Relaxed surfaces of Bi2NiO4 (P4/ncc)

Miller indices refer to the conventional cell with roughly a = 8.4 Å, c = 5.8 Å. A slab's termination, or an adsorbate's site, needn't be the most stable one. Unless it was free, the lattice is the bulk crystal's, which may come from another functional.

A (001) slab with OH added as an adsorbate (Bi16HNi8O33, net moment 3 μB), relaxed in HSE06+D4 with the first 28 atoms held:
58
Lattice="8.2988 0 0 0 8.2988 0 0 0 25.373" pbc="T T F"
Ni 2.075 2.075 6.083
O 1.415 0.322 6.167
O 3.827 1.415 6.167
O 0.322 2.734 6.167
O 2.734 3.827 6.167
Bi 7.818 0.703 6.95
Bi 4.63 3.446 6.95
Bi 0.703 4.63 6.95
Bi 3.446 7.818 6.95
O 7.017 4.534 8.015
O 4.534 5.431 8.015
Ni 6.224 6.224 8.044
O 7.914 7.017 8.015
O 5.431 7.914 8.015
O 2.925 0.384 8.905
O 0.384 1.225 8.905
Ni 2.075 2.075 8.867
O 3.765 2.925 8.905
O 1.225 3.765 8.905
Bi 4.917 0.632 9.922
Bi 7.531 3.517 9.922
Bi 3.517 4.917 9.922
Bi 0.632 7.531 9.922
O 5.392 4.556 10.911
O 7.892 5.392 10.911
O 4.556 7.056 10.911
O 7.056 7.892 10.911
Ni 6.224 6.224 10.976
O 1.195 0.424 11.919
O 3.712 1.18 11.901
Ni 2.079 2.059 11.854
O 0.429 2.93 11.938
O 2.925 3.72 11.912
Bi 7.635 0.781 12.869
Bi 4.812 3.468 12.899
Bi 0.8 4.794 12.879
Bi 3.409 7.61 12.898
O 4.595 5.407 13.773
O 7.095 4.572 13.877
Ni 6.22 6.236 13.949
O 7.897 7.106 13.893
O 5.356 7.899 13.892
Ni 2.042 2.081 14.72
O 3.721 2.932 14.717
O 2.871 0.387 14.78
O 0.344 1.274 14.78
O 1.229 3.785 14.791
Bi 4.783 0.556 15.83
Bi 7.571 3.672 15.799
Bi 0.498 7.646 15.795
Bi 3.495 4.591 16.046
O 5.552 4.557 16.519
O 7.907 5.594 16.513
Ni 6.179 6.275 16.523
O 6.879 7.981 16.538
O 4.494 6.968 16.623
O 3.176 2.921 17.379
H 3.403 3.114 18.291
